Relaxed crystal structures

Pb3Zn3WO6(PO4)2 (P321), relaxed in HSE06:
{"group": "P321", "cell": {"a": 8.464, "c": 5.174}, "sites": [["Pb", "3e", 0.3987, 0, 0], ["Zn", "3f", 0.746, 0, 0.5], ["P", "2d", "1/3", "2/3", 0.553], ["W", "1a", 0, 0, 0], ["O", "2d", "1/3", "2/3", 0.2599], ["O", "6g", 0.0903, 0.2123, 0.2128], ["O", "6g", 0.1965, 0.7195, 0.6675]]}

Pb3Zn3WSi2O12F2 (P321), relaxed in HSE06:
{"group": "P321", "cell": {"a": 8.72, "c": 5.099}, "sites": [["Pb", "3e", 0.3763, 0, 0], ["Zn", "3f", 0.737, 0, 0.5], ["Si", "2d", "1/3", "2/3", 0.5886], ["W", "1a", 0, 0, 0], ["F", "2d", "1/3", "2/3", 0.265], ["O", "6g", 0.0924, 0.2075, 0.2139], ["O", "6g", 0.1976, 0.7311, 0.6769]]}

Pb3ZnSi5O14 (P321), relaxed in HSE06:
{"group": "P321", "cell": {"a": 8.229, "c": 5.017}, "sites": [["Pb", "3e", 0.3889, 0, 0], ["Si", "3f", 0.7329, 0, 0.5], ["Si", "2d", "1/3", "2/3", 0.5015], ["Zn", "1a", 0, 0, 0], ["O", "2d", "1/3", "2/3", 0.1868], ["O", "6g", 0.1266, 0.2313, 0.2575], ["O", "6g", 0.1612, 0.6878, 0.634]]}

Ca3ZnSi5O14 (P321), relaxed in HSE06:
{"group": "P321", "cell": {"a": 7.932, "c": 4.867}, "sites": [["Ca", "3e", 0.4039, 0, 0], ["Si", "3f", 0.7383, 0, 0.5], ["Si", "2d", "1/3", "2/3", 0.5195], ["Zn", "1a", 0, 0, 0], ["O", "2d", "1/3", "2/3", 0.1954], ["O", "6g", 0.1143, 0.2409, 0.262], ["O", "6g", 0.1501, 0.6764, 0.6633]]}

Lu3ZnGa3Si2O14 (P321), relaxed in HSE06:
{"group": "P321", "cell": {"a": 7.879, "c": 4.969}, "sites": [["Lu", "3e", 0.4087, 0, 0], ["Ga", "3f", 0.761, 0, 0.5], ["Si", "2d", "1/3", "2/3", 0.5539], ["Zn", "1a", 0, 0, 0], ["O", "2d", "1/3", "2/3", 0.2293], ["O", "6g", 0.0752, 0.24, 0.2497], ["O", "6g", 0.1426, 0.6604, 0.6988]]}

La3Zn3SbSi2O14 (P321), relaxed in HSE06:
{"group": "P321", "cell": {"a": 8.292, "c": 5.156}, "sites": [["La", "3e", 0.4211, 0, 0], ["Zn", "3f", 0.7551, 0, 0.5], ["Si", "2d", "1/3", "2/3", 0.5598], ["Sb", "1a", 0, 0, 0], ["O", "2d", "1/3", "2/3", 0.2453], ["O", "6g", 0.0866, 0.2254, 0.2175], ["O", "6g", 0.1599, 0.6775, 0.6927]]}

La3LuZn3Ta2O14 (P321), relaxed in HSE06:
{"group": "P321", "cell": {"a": 8.503, "c": 5.4}, "sites": [["La", "3e", 0.4043, 0, 0], ["Zn", "3f", 0.7792, 0, 0.5], ["Ta", "2d", "1/3", "2/3", 0.5387], ["Lu", "1a", 0, 0, 0], ["O", "2d", "1/3", "2/3", 0.1929], ["O", "6g", 0.078, 0.24, 0.2418], ["O", "6g", 0.1374, 0.6629, 0.6899]]}

Lu3Zn3Ge2SbO14 (P321), relaxed in HSE06:
{"group": "P321", "cell": {"a": 8.041, "c": 5.133}, "sites": [["Lu", "3e", 0.4156, 0, 0], ["Zn", "3f", 0.7573, 0, 0.5], ["Ge", "2d", "1/3", "2/3", 0.5573], ["Sb", "1a", 0, 0, 0], ["O", "2d", "1/3", "2/3", 0.2174], ["O", "6g", 0.0728, 0.2273, 0.2252], ["O", "6g", 0.1302, 0.647, 0.7143]]}

Lu3Zn2Ga3WO14 (P321), relaxed in r2SCAN:
{"group": "P321", "cell": {"a": 7.901, "c": 5.07}, "sites": [["Lu", "3e", 0.4374, 0, 0], ["Ga", "3f", 0.746, 0, 0.5], ["Zn", "2d", "1/3", "2/3", 0.5283], ["W", "1a", 0, 0, 0], ["O", "2d", "1/3", "2/3", 0.1614], ["O", "6g", 0.0648, 0.2166, 0.2338], ["O", "6g", 0.1285, 0.6776, 0.7301]]}

Lu3Zn3Ge2TaO14 (P321), relaxed in HSE06:
{"group": "P321", "cell": {"a": 8.034, "c": 5.115}, "sites": [["Lu", "3e", 0.4138, 0, 0], ["Zn", "3f", 0.7575, 0, 0.5], ["Ge", "2d", "1/3", "2/3", 0.5589], ["Ta", "1a", 0, 0, 0], ["O", "2d", "1/3", "2/3", 0.2182], ["O", "6g", 0.0672, 0.2256, 0.2279], ["O", "6g", 0.1312, 0.6501, 0.7169]]}
